Relaxed point defects in In2SnO5 (Cmc21)

Each is one defect in a periodic cell, named by the atoms that it adds and removes. Nearby atoms may have rearranged, and its site needn't be the most stable one. Unless it was free, the lattice is the bulk crystal's, which may come from another functional.

One interstitial In atom (In21O50Sn10, charge +3), loosely relaxed in r2SCAN:
81
Lattice="0 0 -10.6093 0 10.6736 0 9.9744 5.3368 0" pbc="T T T"
Sn 5.999 3.89 -9.995
Sn 4.046 9.149 -9.978
Sn 7.97 9.228 -9.993
Sn 9.922 14.486 -9.978
Sn 1.998 3.848 -9.945
O 6.002 8.63 -9.906
O 7.966 13.967 -9.905
O 4.003 3.292 -9.831
O 9.967 8.63 -9.83
O 1.997 8.881 -9.598
O 1.979 5.796 -9.407
O 6.061 5.806 -9.428
O 7.87 11.142 -9.43
O 0.302 0.42 -9.264
O 3.685 11.093 -9.264
O 1.997 2.84 -8.051
O 4.054 8.194 -8.087
O 7.929 8.285 -8.064
O 9.914 13.53 -8.087
O 6.039 13.62 -8.065
In 1.996 7.276 -7.984
In 6 7.285 -7.989
In 9.854 7.457 -7.97
In 7.967 12.621 -7.991
In 4.113 12.794 -7.971
In 1.994 10.594 -7.936
O 0.307 0.548 -6.587
O 3.686 11.221 -6.588
O 6.078 5.892 -6.475
O 1.995 8.923 -6.51
O 7.933 11.227 -6.477
O 2.009 5.972 -6.394
O 4.003 3.152 -6.018
In 1.995 3.89 -6.023
In 6.003 3.896 -5.987
O 5.996 8.475 -5.976
O 9.962 8.488 -6.017
In 4.05 9.172 -5.99
In 7.963 9.231 -5.984
O 7.969 13.811 -5.975
In 9.915 14.509 -5.991
Sn 0.03 1.464 -4.655
Sn 3.963 12.137 -4.656
O 1.997 2.034 -4.563
Sn 5.992 6.784 -4.642
O 8.007 7.333 -4.559
O 0.076 7.404 -4.579
O 3.919 7.404 -4.579
Sn 7.976 12.12 -4.644
O 5.961 12.667 -4.567
Sn 1.998 6.677 -4.496
O 1.979 4.776 -4.062
O 5.892 4.867 -4.08
O 4.011 10.211 -4.136
O 8.043 10.205 -4.077
O 9.95 15.548 -4.136
O 0.019 2.385 -2.751
O 3.975 2.384 -2.753
O 5.976 7.778 -2.773
O 7.992 13.114 -2.775
In 5.957 3.327 -2.685
O 1.997 7.798 -2.727
In 4.008 8.726 -2.671
In 8.011 8.665 -2.68
In 9.961 14.062 -2.672
In 1.997 3.275 -2.647
O 2.025 4.713 -1.176
O 5.906 4.767 -1.21
O 8.106 10.105 -1.206
O 4.084 10.127 -1.135
O 9.895 15.464 -1.136
In 1.994 6.701 -0.762
In 0.01 1.455 -0.7
O 1.996 2.14 -0.659
In 5.988 6.772 -0.746
O 0.052 7.509 -0.698
O 3.938 7.51 -0.697
O 7.996 7.491 -0.694
In 3.981 12.129 -0.699
In 7.975 12.109 -0.747
O 5.969 12.828 -0.699

One interstitial In atom (In21O50Sn10, charge +1), loosely relaxed in r2SCAN:
81
Lattice="0 0 -10.6093 0 10.6736 0 9.9744 5.3368 0" pbc="T T T"
Sn 1.931 3.864 -9.964
Sn 6.023 3.86 -9.968
Sn 7.977 9.267 -9.967
Sn 9.95 14.598 -9.968
O 9.949 8.671 -9.877
Sn 3.973 9.237 -9.928
O 7.981 14.011 -9.86
O 1.969 8.682 -9.799
O 5.983 8.689 -9.808
O 3.979 3.64 -9.535
O 0.031 0.505 -9.393
O 4.068 11.195 -9.433
O 8.102 11.183 -9.401
O 2.218 5.818 -9.277
O 5.754 5.815 -9.274
O 1.95 2.905 -8.049
In 3.983 5.374 -7.997
In 9.971 7.327 -7.955
In 6.106 7.5 -7.953
O 3.983 8.197 -8.045
O 8.027 8.311 -8.046
In 3.98 12.637 -7.966
In 7.965 12.662 -7.96
O 6.007 13.576 -8.049
O 9.909 13.641 -8.038
In 1.859 7.499 -7.949
O 2.315 5.88 -6.574
O 5.652 5.881 -6.571
O 9.812 5.921 -6.452
O 3.867 11.234 -6.47
O 7.892 11.245 -6.461
O 3.988 3.224 -6.076
In 1.951 3.844 -5.956
In 6.029 3.846 -5.962
O 1.97 8.498 -6
O 6.006 8.492 -5.999
O 9.964 8.506 -5.97
In 3.99 9.228 -5.991
In 8.005 9.255 -5.962
O 7.988 13.837 -5.963
In 9.946 14.597 -5.971
Sn 2.004 6.814 -4.636
Sn 5.96 6.816 -4.633
Sn 9.951 6.801 -4.609
O 0.006 7.347 -4.564
Sn 3.977 12.134 -4.634
Sn 7.976 12.134 -4.618
O 1.986 2.053 -4.527
O 3.983 7.395 -4.531
O 7.956 7.365 -4.523
O 5.967 12.726 -4.532
O 1.972 4.89 -4.106
O 6.041 4.892 -4.109
O 0.092 10.215 -4.062
O 4.082 10.214 -4.073
O 8.045 10.216 -4.053
O 3.98 2.475 -2.747
In 1.982 3.391 -2.653
In 5.984 3.387 -2.662
O 1.994 7.773 -2.743
O 5.965 7.777 -2.736
O 9.967 7.794 -2.713
In 0.008 8.695 -2.657
In 3.984 8.689 -2.67
O 7.975 13.13 -2.731
In 7.958 8.697 -2.647
O 3.817 10.082 -1.173
O 7.806 10.147 -1.182
O 9.904 15.481 -1.185
O 1.909 4.823 -1.14
O 5.991 4.817 -1.143
In 3.995 12.068 -0.799
O 2.052 2.213 -0.658
In 2.007 6.834 -0.701
In 5.969 6.828 -0.701
In 9.971 6.81 -0.708
O 0.02 7.532 -0.674
O 3.99 7.525 -0.654
O 7.956 7.527 -0.656
In 7.99 12.15 -0.718
O 5.933 12.882 -0.671

One interstitial In atom (In21O50Sn10, charge +2, atomic moments summing to 0.8 μB), relaxed in r2SCAN:
81
Lattice="0 0 -10.6093 0 10.6736 0 9.9744 5.3368 0" pbc="T T T"
Sn 1.926 3.865 -9.962
Sn 6.027 3.858 -9.967
Sn 7.974 9.266 -9.961
Sn 9.95 14.594 -9.968
O 9.952 8.662 -9.868
Sn 3.97 9.231 -9.927
O 7.976 14 -9.852
O 1.97 8.673 -9.804
O 5.978 8.684 -9.808
O 3.979 3.658 -9.511
O 0.059 0.501 -9.394
O 4.104 11.193 -9.442
O 8.15 11.181 -9.405
O 2.247 5.82 -9.281
O 5.739 5.816 -9.272
O 1.958 2.915 -8.048
In 3.985 5.352 -7.994
In 9.969 7.319 -7.954
In 1.857 7.481 -7.953
O 3.981 8.173 -8.043
O 8.027 8.311 -8.045
In 3.983 12.625 -7.969
In 7.968 12.653 -7.958
O 6.004 13.588 -8.049
O 9.909 13.642 -8.04
In 6.105 7.484 -7.95
O 2.353 5.867 -6.584
O 5.602 5.872 -6.575
O 9.761 5.917 -6.451
O 3.824 11.238 -6.462
O 7.844 11.24 -6.459
O 3.993 3.241 -6.1
In 1.948 3.842 -5.954
In 6.04 3.847 -5.961
O 1.978 8.486 -5.999
O 6.003 8.481 -5.993
O 9.964 8.499 -5.977
In 3.993 9.23 -5.987
In 8.002 9.25 -5.96
O 7.996 13.829 -5.97
In 9.957 14.596 -5.972
Sn 2.011 6.821 -4.631
Sn 5.954 6.824 -4.621
Sn 9.949 6.802 -4.611
O 0.011 7.346 -4.568
Sn 3.977 12.142 -4.63
Sn 7.974 12.133 -4.621
O 1.992 2.057 -4.521
O 3.984 7.398 -4.528
O 7.951 7.366 -4.52
O 5.962 12.733 -4.528
O 1.963 4.901 -4.112
O 6.074 4.905 -4.116
O 0.139 10.22 -4.065
O 4.114 10.224 -4.072
O 8.074 10.218 -4.053
O 3.982 2.504 -2.755
In 1.975 3.403 -2.655
In 5.994 3.401 -2.664
O 1.999 7.775 -2.745
O 5.964 7.782 -2.731
O 9.968 7.799 -2.721
In 0.011 8.696 -2.662
In 3.984 8.7 -2.664
O 7.976 13.135 -2.741
In 7.958 8.701 -2.644
O 3.755 10.08 -1.165
O 7.752 10.144 -1.173
O 9.871 15.476 -1.184
O 1.87 4.827 -1.132
O 6.009 4.822 -1.136
In 3.996 12.059 -0.817
In 0.007 1.469 -0.71
O 2.06 2.218 -0.662
In 2.009 6.837 -0.702
In 5.973 6.834 -0.694
O 0.018 7.531 -0.677
O 3.993 7.527 -0.655
O 7.966 7.528 -0.651
In 7.987 12.146 -0.721
O 5.929 12.884 -0.677

O in place of one Sn atom (In20O51Sn9, charge -2), loosely relaxed in r2SCAN:
80
Lattice="0 0 -10.6093 0 10.6736 0 9.9744 5.3368 0" pbc="T T T"
Sn 2.02 3.833 -9.96
Sn 6.02 3.891 -9.957
Sn 3.96 9.227 -9.953
Sn 7.961 9.154 -9.957
O 4.045 3.334 -9.86
Sn 0.001 9.204 -9.95
O 0.004 3.314 -9.828
O 1.968 8.647 -9.833
O 5.931 8.662 -9.846
O 8.011 13.987 -9.832
O 1.908 5.781 -9.421
O 5.83 5.804 -9.381
O 4.102 11.14 -9.376
O 8.051 11.105 -9.429
O 9.969 5.758 -9.244
O 2.056 2.836 -8.111
O 0 8.133 -8.067
O 3.947 8.249 -8.071
O 7.928 8.151 -8.109
O 6.018 13.573 -8.095
In 2.028 7.264 -7.99
In 5.953 7.347 -7.976
In 7.931 12.576 -7.997
In 4.017 12.689 -7.98
In 0.013 2.041 -7.896
O 0.004 3.515 -6.458
O 2.217 5.894 -6.471
O 6.113 5.929 -6.48
O 7.789 11.188 -6.479
O 3.983 11.276 -6.472
O 0.299 0.457 -6.288
O 4.038 3.228 -6.103
O 5.931 8.543 -6.077
O 7.934 13.789 -6.067
In 9.941 14.401 -6.117
In 5.981 3.934 -6.025
O 1.998 8.507 -5.996
In 3.983 9.276 -6.009
In 1.966 3.863 -5.946
In 8.014 9.157 -5.933
O 0.342 0.62 -4.802
Sn 2.023 6.816 -4.658
Sn 7.943 12.119 -4.671
Sn 6.015 6.847 -4.639
Sn 3.975 12.2 -4.641
O 9.962 12.72 -4.609
O 2.126 2.257 -4.541
O 4.007 7.411 -4.516
O 7.888 7.521 -4.535
O 5.972 12.743 -4.518
O 9.476 15.515 -4.304
O 5.872 4.905 -4.087
O 3.999 10.256 -4.075
O 1.86 4.954 -4.034
O 8.063 10.258 -4.033
O 1.967 7.853 -2.784
O 7.996 13.153 -2.785
O 4.029 2.447 -2.667
In 1.921 3.31 -2.702
In 5.973 3.383 -2.67
O 5.952 7.779 -2.673
In 8.066 8.614 -2.706
In 4.012 8.722 -2.669
In 9.961 14.064 -2.702
O 0.011 2.637 -2.345
O 2.168 4.741 -1.185
O 6.147 4.79 -1.172
O 0.032 10.128 -1.167
O 3.882 10.129 -1.167
O 7.824 10.055 -1.187
In 7.991 12.064 -0.757
In 1.975 6.745 -0.749
In 5.944 6.802 -0.697
O 3.937 7.516 -0.698
In 4.029 12.143 -0.694
O 6.039 12.849 -0.691
O 9.969 12.835 -0.744
In 0.004 1.482 -0.618
O 2.043 2.112 -0.572
O 7.935 7.436 -0.573

O in place of one Sn atom (In20O51Sn9, charge -4), loosely relaxed in r2SCAN:
80
Lattice="0 0 -10.6093 0 10.6736 0 9.9744 5.3368 0" pbc="T T T"
Sn 4.002 9.212 -9.957
Sn 0.04 9.27 -9.965
Sn 7.977 9.25 -9.978
Sn 2.018 3.839 -9.949
Sn 6.026 3.895 -9.937
O 2.03 8.662 -9.928
O 5.975 8.691 -9.88
O 8.005 14.049 -9.889
O 4.056 3.337 -9.794
O 0 3.381 -9.833
O 0.313 0.541 -9.54
O 2.064 5.788 -9.383
O 6.004 5.821 -9.384
O 4.101 11.141 -9.388
O 7.993 11.184 -9.381
O 0.041 8.125 -8.279
O 2.043 2.804 -8.12
O 4.003 8.227 -8.086
O 7.898 8.301 -8.132
In 6.005 7.332 -7.963
In 9.934 7.31 -8.013
In 4.038 12.67 -7.973
O 6.095 13.583 -8.045
In 1.959 7.316 -7.94
In 8.102 12.743 -7.941
O 9.018 5.695 -7.166
O 1.957 5.814 -6.505
O 5.839 5.892 -6.476
O 3.958 11.212 -6.492
O 7.924 11.292 -6.489
O 9.968 8.658 -6.374
O 4.049 3.173 -6.114
O 2.002 8.42 -6.068
In 8.034 9.235 -6.082
In 1.964 3.794 -5.964
In 6.033 3.878 -6.009
O 6.001 8.514 -6.019
In 3.945 9.199 -6.004
O 8.067 13.907 -5.82
In 9.561 15.573 -5.467
Sn 1.949 6.806 -4.705
Sn 3.977 12.138 -4.653
Sn 5.898 6.784 -4.643
O 3.975 7.393 -4.553
O 7.872 7.36 -4.56
Sn 7.992 12.13 -4.632
O 5.976 12.695 -4.567
O 2.096 2.125 -4.548
O 9.961 12.354 -4.255
O 2.155 4.901 -4.092
O 5.847 4.86 -4.083
O 4.134 10.209 -4.09
O 7.874 10.163 -4.142
O 8.588 6.171 -4.006
O 0.832 9.875 -3.985
O 4.06 2.404 -2.699
In 1.987 3.333 -2.733
In 5.983 3.357 -2.663
O 2.105 7.644 -2.696
O 5.975 7.771 -2.736
In 0.074 8.571 -2.657
In 3.968 8.691 -2.679
In 8.025 8.685 -2.686
O 7.933 13.119 -2.73
O 0.01 2.822 -2.393
O 2.168 4.733 -1.166
O 5.978 4.788 -1.17
O 3.965 10.115 -1.182
O 7.824 10.149 -1.197
O 9.809 15.413 -1.209
In 0.032 1.451 -0.829
O 2.07 2.154 -0.668
In 2.048 6.739 -0.698
In 6.007 6.805 -0.706
O 0.036 7.46 -0.74
O 4.031 7.502 -0.671
In 4.029 12.129 -0.7
In 8.001 12.152 -0.687
O 7.97 7.508 -0.639
O 6.011 12.861 -0.65

O in place of one Sn atom (In20O51Sn9, charge -1, atomic moments summing to 0.9 μB), loosely relaxed in r2SCAN:
80
Lattice="0 0 -10.6093 0 10.6736 0 9.9744 5.3368 0" pbc="T T T"
Sn 2.036 3.828 -9.974
Sn 6.017 3.897 -9.952
Sn 3.963 9.232 -9.951
Sn 7.948 9.16 -9.972
O 4.05 3.325 -9.861
O 5.929 8.662 -9.852
Sn 0.002 9.2 -9.938
O 0.005 3.336 -9.849
O 1.969 8.645 -9.832
O 8.011 13.984 -9.826
O 1.983 5.769 -9.424
O 5.887 5.808 -9.374
O 4.073 11.144 -9.373
O 7.994 11.102 -9.424
O 0.004 0.433 -9.258
O 2.053 2.854 -8.116
O 0.005 8.127 -8.075
O 3.952 8.249 -8.063
O 7.927 8.182 -8.115
O 6.016 13.583 -8.071
In 0.004 2.113 -7.992
In 2.048 7.251 -8.002
In 5.96 7.353 -7.977
In 7.924 12.585 -8.003
In 4.014 12.688 -7.977
O 2.099 5.895 -6.464
O 6.05 5.939 -6.474
O 7.89 11.224 -6.465
O 3.977 11.277 -6.47
O 0.001 3.423 -6.394
O 0.183 0.496 -6.292
O 4.019 3.227 -6.072
O 5.952 8.561 -6.071
In 9.965 14.35 -6.13
In 5.974 3.938 -6.021
O 2.007 8.517 -5.988
In 3.996 9.275 -6.015
O 7.954 13.837 -6.027
In 1.957 3.846 -5.947
In 8.019 9.18 -5.945
O 0.024 0.793 -4.934
Sn 2.036 6.8 -4.646
Sn 6.013 6.851 -4.636
Sn 7.942 12.133 -4.649
Sn 3.973 12.189 -4.634
O 2.089 2.161 -4.541
O 4.009 7.399 -4.521
O 7.898 7.498 -4.547
O 5.975 12.739 -4.521
O 9.972 12.785 -4.539
O 9.722 15.637 -4.31
O 5.972 4.903 -4.086
O 3.981 10.241 -4.081
O 1.903 4.926 -4.041
O 8.058 10.261 -4.038
O 1.99 7.817 -2.763
O 7.992 13.155 -2.765
O 4.02 2.448 -2.686
In 1.918 3.288 -2.708
In 5.965 3.387 -2.665
O 5.968 7.782 -2.687
In 8.068 8.622 -2.709
In 4.022 8.721 -2.664
In 0.004 8.607 -2.598
O 0.006 2.579 -2.413
O 2.132 4.724 -1.197
O 6.084 4.791 -1.168
O 0.014 10.1 -1.178
O 3.917 10.128 -1.168
O 7.852 10.057 -1.195
In 0.004 1.468 -0.652
In 2.009 6.724 -0.733
In 5.953 6.802 -0.695
O 0.002 7.459 -0.706
O 3.949 7.52 -0.695
In 4.028 12.141 -0.695
In 7.97 12.059 -0.735
O 6.033 12.856 -0.692
O 2.036 2.101 -0.583
O 7.945 7.435 -0.58

O in place of one Sn atom (In20O51Sn9, charge -3, atomic moments summing to 0.9 μB), loosely relaxed in r2SCAN:
80
Lattice="0 0 -10.6093 0 10.6736 0 9.9744 5.3368 0" pbc="T T T"
Sn 2.014 3.85 -9.954
Sn 7.981 9.229 -9.971
Sn 6.032 3.895 -9.944
O 2.028 8.637 -9.855
O 5.958 8.677 -9.872
Sn 3.995 9.228 -9.942
Sn 0.041 9.268 -9.949
O 0 3.341 -9.837
O 4.055 3.346 -9.82
O 8.024 14.034 -9.848
O 0.371 0.516 -9.492
O 2.006 5.8 -9.395
O 5.968 5.82 -9.388
O 4.138 11.149 -9.377
O 8.063 11.167 -9.392
O 2.057 2.841 -8.106
O 0.031 8.235 -8.113
O 7.899 8.277 -8.123
O 6.075 13.589 -8.061
In 1.977 7.319 -7.962
In 6.012 7.322 -7.964
In 9.969 7.284 -7.954
O 4.008 8.251 -8.03
In 4.038 12.689 -7.973
In 8.061 12.702 -7.961
O 9.104 5.714 -7.023
O 2.037 5.88 -6.487
O 5.832 5.903 -6.472
O 3.946 11.227 -6.489
O 7.862 11.256 -6.5
O 0.013 3.37 -6.385
O 4.069 3.188 -6.106
In 8.055 9.234 -6.098
In 1.985 3.828 -5.962
In 6.054 3.897 -6.018
O 1.936 8.523 -6.041
In 3.982 9.223 -6.001
In 9.936 14.92 -5.981
O 6.054 8.486 -5.949
O 8.041 13.825 -5.925
Sn 1.952 6.811 -4.674
Sn 3.985 12.167 -4.653
Sn 5.896 6.786 -4.642
O 3.952 7.429 -4.578
Sn 7.979 12.105 -4.647
O 2.116 2.176 -4.547
O 5.99 12.695 -4.548
O 7.968 7.172 -4.394
O 9.954 12.527 -4.415
O 2.068 4.92 -4.069
O 5.812 4.863 -4.084
O 0.442 10.117 -4.09
O 7.965 10.134 -4.142
O 4.1 10.227 -4.09
O 8.43 5.89 -3.932
O 5.964 7.786 -2.762
O 4.067 2.413 -2.689
In 1.979 3.322 -2.72
In 5.994 3.356 -2.665
O 2.034 7.763 -2.74
In 0.013 8.699 -2.705
In 3.973 8.717 -2.67
In 8.045 8.675 -2.656
O 7.957 13.106 -2.748
O 0.015 2.756 -2.394
O 2.147 4.756 -1.177
O 6.034 4.79 -1.174
O 3.896 10.13 -1.165
O 7.813 10.141 -1.187
O 9.823 15.446 -1.185
In 0.042 1.475 -0.762
O 2.08 2.17 -0.662
In 2.018 6.759 -0.724
In 5.986 6.805 -0.71
O 0.037 7.514 -0.723
O 4.003 7.516 -0.703
In 4.04 12.147 -0.692
In 8.024 12.146 -0.7
O 6.038 12.862 -0.654
O 7.953 7.5 -0.63

O in place of one Sn atom (In20O51Sn9, charge +1, atomic moments summing to 0.8 μB), loosely relaxed in r2SCAN:
80
Lattice="0 0 -10.6093 0 10.6736 0 9.9744 5.3368 0" pbc="T T T"
Sn 2.015 3.852 -9.98
Sn 7.949 9.193 -9.96
O 4.014 3.3 -9.876
Sn 5.981 3.894 -9.946
O 5.948 8.648 -9.86
O 9.973 8.665 -9.864
Sn 3.985 9.233 -9.95
Sn 9.968 14.532 -9.934
O 1.987 8.646 -9.819
O 7.973 13.977 -9.81
O 1.981 5.772 -9.393
O 5.878 5.803 -9.372
O 3.985 11.146 -9.384
O 7.905 11.12 -9.389
O 9.959 5.779 -9.302
O 2.052 2.871 -8.11
O 7.922 8.202 -8.104
O 9.972 13.487 -8.076
In 2.059 7.294 -8.003
In 5.978 7.326 -7.97
In 9.965 7.432 -8.022
O 4 8.266 -8.03
In 7.91 12.622 -7.986
In 3.992 12.651 -7.973
O 5.961 13.601 -8.022
O 2.124 5.937 -6.47
O 6.032 5.924 -6.453
O 4.108 11.248 -6.46
O 7.99 11.263 -6.451
O 0.121 0.482 -6.37
O 9.972 8.682 -6.367
In 1.93 3.92 -6.066
In 0 8.999 -6.12
O 3.949 3.179 -5.959
In 5.956 3.919 -5.998
O 2.011 8.517 -5.989
O 6.017 8.524 -5.975
In 4.013 9.238 -6.004
In 8.043 9.23 -5.991
O 7.962 13.865 -5.984
O 0.098 0.835 -5.012
O 2.086 2.153 -4.646
Sn 2.034 6.796 -4.631
Sn 5.981 6.81 -4.611
O 7.922 7.505 -4.553
Sn 4.05 12.123 -4.62
Sn 7.967 12.144 -4.622
O 4.001 7.393 -4.521
O 0.009 7.457 -4.508
O 6 12.735 -4.514
O 0.026 10.386 -4.304
O 1.873 4.881 -4.103
O 5.952 4.879 -4.069
O 3.926 10.206 -4.074
O 8.018 10.241 -4.058
O 3.968 2.44 -2.747
In 1.922 3.334 -2.701
O 1.994 7.777 -2.742
O 5.981 7.775 -2.711
In 8.023 8.671 -2.672
O 7.989 13.137 -2.74
In 5.959 3.374 -2.644
O 9.963 7.827 -2.559
In 0.007 8.559 -2.56
In 4.01 8.7 -2.646
O 2.087 4.759 -1.199
O 6.079 4.791 -1.161
O 0.005 10.085 -1.188
O 3.969 10.127 -1.171
O 7.95 10.098 -1.177
O 1.992 2.146 -0.678
In 2.013 6.75 -0.688
In 5.96 6.797 -0.687
In 9.956 6.781 -0.682
O 3.965 7.523 -0.692
In 3.987 12.133 -0.703
In 7.943 12.093 -0.689
O 9.968 12.801 -0.655
O 5.985 12.858 -0.712
O 7.955 7.479 -0.637

O in place of one In atom (In19O51Sn10, charge +1, atomic moments summing to 1.7 μB), loosely relaxed in r2SCAN:
80
Lattice="0 0 -10.6093 0 10.6736 0 9.9744 5.3368 0" pbc="T T T"
O 0.003 3.393 -10.027
Sn 5.989 3.9 -9.954
Sn 0.003 9.048 -9.953
Sn 3.993 9.235 -9.956
O 4.005 3.32 -9.874
Sn 1.994 3.899 -9.938
O 5.974 8.663 -9.882
Sn 7.984 9.237 -9.935
O 1.992 8.67 -9.828
O 7.989 14.007 -9.829
O 1.961 5.846 -9.434
O 5.967 5.82 -9.391
O 4.003 11.155 -9.392
O 8.004 11.184 -9.432
O 0.012 0.465 -9.13
O 2.102 3.037 -8.072
O 0.003 8.184 -8.058
O 4.004 8.251 -8.063
O 7.875 8.372 -8.072
O 5.978 13.588 -8.062
O 9.971 6.554 -7.964
In 2.048 7.297 -7.974
In 5.996 7.335 -7.976
In 7.932 12.636 -7.972
In 3.985 12.671 -7.979
O 9.973 5.814 -6.816
O 1.961 5.899 -6.472
O 5.983 5.902 -6.486
O 4.004 11.239 -6.488
O 8.042 11.237 -6.472
In 1.948 3.868 -6.059
In 8.028 9.205 -6.062
O 3.97 3.16 -5.977
In 5.961 3.894 -6.013
O 2.011 8.502 -6.018
O 6.006 8.498 -5.975
In 0.003 9.059 -6.019
In 4.016 9.229 -6.016
O 7.967 13.84 -6.014
O 0 3.134 -5.834
Sn 4.001 12.131 -4.65
Sn 2.007 6.778 -4.637
Sn 5.975 6.79 -4.648
Sn 9.973 6.903 -4.563
Sn 7.973 12.116 -4.637
O 2.002 1.969 -4.501
O 7.972 7.306 -4.498
O 0.003 7.389 -4.52
O 3.981 7.367 -4.536
O 5.996 12.702 -4.539
O 0 10.268 -4.251
O 1.993 4.856 -4.095
O 5.96 4.867 -4.093
O 4.004 10.206 -4.096
O 7.967 10.193 -4.097
O 4.008 2.43 -2.752
O 1.975 7.832 -2.761
O 5.97 7.768 -2.75
O 8.003 13.168 -2.762
O 0.002 2.487 -2.702
In 2.039 3.358 -2.67
In 5.98 3.37 -2.673
In 4 8.707 -2.674
In 7.939 8.694 -2.671
In 0.002 8.787 -2.673
O 2.117 4.774 -1.181
O 6.034 4.79 -1.178
O 3.955 10.129 -1.18
O 7.896 10.111 -1.182
O 0.004 10.198 -1.018
In 2.017 6.781 -0.756
O 0.002 7.517 -0.763
In 7.958 12.117 -0.754
In 0.001 1.579 -0.672
O 2.009 2.168 -0.68
In 5.973 6.796 -0.706
O 3.983 7.536 -0.704
O 7.968 7.505 -0.677
In 4.003 12.134 -0.705
O 5.994 12.87 -0.701

O in place of one In atom (In19O51Sn10, charge -1), loosely relaxed in r2SCAN:
80
Lattice="0 0 -10.6093 0 10.6736 0 9.9744 5.3368 0" pbc="T T T"
O 9.967 8.777 -10.114
Sn 5.978 3.899 -9.955
Sn 3.985 9.228 -9.964
O 4.017 3.312 -9.926
Sn 1.976 3.878 -9.916
O 5.945 8.65 -9.944
Sn 0.001 9.132 -9.913
Sn 7.984 9.228 -9.923
O 1.997 8.648 -9.825
O 7.977 14.026 -9.807
O 1.954 5.838 -9.419
O 5.916 5.82 -9.384
O 4.054 11.148 -9.387
O 8.007 11.192 -9.428
O 0.172 0.378 -9.085
O 2.13 3.056 -8.061
O 4.002 8.255 -8.053
O 7.797 8.448 -8.058
O 5.962 13.59 -8.053
In 2.034 7.302 -7.966
In 6.008 7.357 -7.979
O -0.001 8.171 -8.04
In 3.946 12.68 -7.978
In 7.935 12.654 -7.97
O 9.366 6.043 -7.909
O 0.22 0.437 -6.719
O 1.974 5.89 -6.472
O 5.963 5.909 -6.486
O 4.053 11.242 -6.483
O 8.017 11.246 -6.471
In 1.937 3.846 -6.088
In 8.019 9.201 -6.081
In 5.956 3.896 -6.012
O 2.017 8.485 -5.992
In 0.002 9.12 -6.011
In 4.007 9.231 -6.007
O 7.961 13.849 -5.998
O 3.979 3.161 -5.937
O 5.985 8.499 -5.925
O 9.962 8.527 -5.777
Sn 0.002 1.525 -4.646
Sn 1.995 6.763 -4.633
Sn 5.973 6.795 -4.642
Sn 4.001 12.133 -4.644
Sn 7.981 12.112 -4.633
O 2.005 1.951 -4.509
O 3.973 7.344 -4.504
O 7.971 7.275 -4.514
O 0 7.379 -4.533
O 6.003 12.691 -4.511
O 0.007 10.252 -4.174
O 1.993 4.841 -4.093
O 5.955 4.865 -4.086
O 3.99 10.204 -4.083
O 7.962 10.188 -4.091
O 1.959 7.812 -2.755
O 8.015 13.161 -2.757
O 4.001 2.433 -2.746
In 1.996 3.334 -2.662
In 5.983 3.361 -2.666
O 5.98 7.775 -2.748
O 9.973 7.774 -2.72
In 3.989 8.693 -2.668
In 7.983 8.672 -2.665
In 0.007 8.789 -2.646
O 2.127 4.762 -1.177
O 6.073 4.794 -1.18
O 3.89 10.131 -1.184
O 7.843 10.105 -1.184
O 0.017 10.203 -1.039
O 2.012 2.146 -0.676
In 1.993 6.763 -0.736
In 5.962 6.805 -0.702
O 3.959 7.516 -0.731
O 7.96 7.48 -0.666
In 4.009 12.141 -0.697
In 7.978 12.108 -0.744
O 6.014 12.862 -0.719
O 9.97 12.879 -0.728
In 9.973 6.905 -0.591

O in place of one In atom (In19O51Sn10, charge -3), loosely relaxed in r2SCAN:
80
Lattice="0 0 -10.6093 0 10.6736 0 9.9744 5.3368 0" pbc="T T T"
O 0.034 3.495 -10.177
Sn 6.038 3.879 -10.017
Sn 0.043 9.241 -9.985
O 4.072 3.312 -9.941
Sn 2.016 3.873 -9.933
O 5.994 8.628 -9.944
Sn 4.038 9.217 -9.944
Sn 8.021 9.217 -9.939
O 8.015 13.972 -9.885
O 2.046 8.622 -9.845
O 2.046 5.826 -9.407
O 6.018 5.788 -9.41
O 4.165 11.156 -9.397
O 8.077 11.18 -9.44
O 0.174 0.384 -9.324
O 2.213 3.086 -8.058
O 0.02 8.207 -8.064
O 4.061 8.265 -8.057
O 7.863 8.453 -8.076
O 6.036 13.612 -8.09
In 2.069 7.326 -7.979
In 8.005 12.64 -7.991
In 4.028 12.7 -7.986
In 6.164 7.221 -7.909
O 7.677 5.853 -6.57
O 1.854 5.901 -6.488
O 9.174 5.861 -6.471
O 5.248 5.969 -6.465
O 4.008 11.229 -6.508
O 7.945 11.202 -6.499
In 6.092 4.078 -6.159
In 2.029 3.85 -6.072
O 2.016 8.533 -6.058
In 8.102 9.173 -6.085
In 9.949 14.561 -6.095
O 4.1 3.157 -5.96
In 4.056 9.21 -6.031
O 7.978 13.753 -6.001
O 6.065 8.487 -5.935
O 0.061 3.187 -5.762
Sn 2.013 6.787 -4.669
Sn 5.997 6.799 -4.692
Sn 4.038 12.144 -4.67
Sn 8.002 12.094 -4.661
O 2.036 1.966 -4.556
Sn 9.941 6.842 -4.63
O 0.027 7.388 -4.571
O 3.973 7.426 -4.504
O 7.971 7.372 -4.363
O 6.032 12.609 -4.44
O 6.135 4.871 -4.151
O 0.237 10.233 -4.216
O 2.124 4.862 -4.104
O 4.072 10.213 -4.102
O 8.114 10.192 -4.086
O 4.016 2.453 -2.763
O 1.994 7.777 -2.764
O 8.052 13.144 -2.778
O 0.059 2.425 -2.715
In 2.009 3.329 -2.672
In 6.021 3.352 -2.73
O 5.964 7.765 -2.748
In 0.048 8.741 -2.724
In 4.008 8.698 -2.673
In 8.018 8.672 -2.641
O 2.159 4.774 -1.191
O 6.041 4.797 -1.235
O 3.891 10.123 -1.176
O 7.808 10.123 -1.191
O 9.932 15.488 -1.244
In 8.034 12.127 -0.751
O 6.043 12.851 -0.769
O 2.059 2.162 -0.683
In 2.031 6.774 -0.716
In 6.01 6.814 -0.711
O 0.05 7.521 -0.721
O 4.004 7.51 -0.727
O 8.007 7.495 -0.697
In 4.039 12.141 -0.716
In 0.047 1.471 -0.488
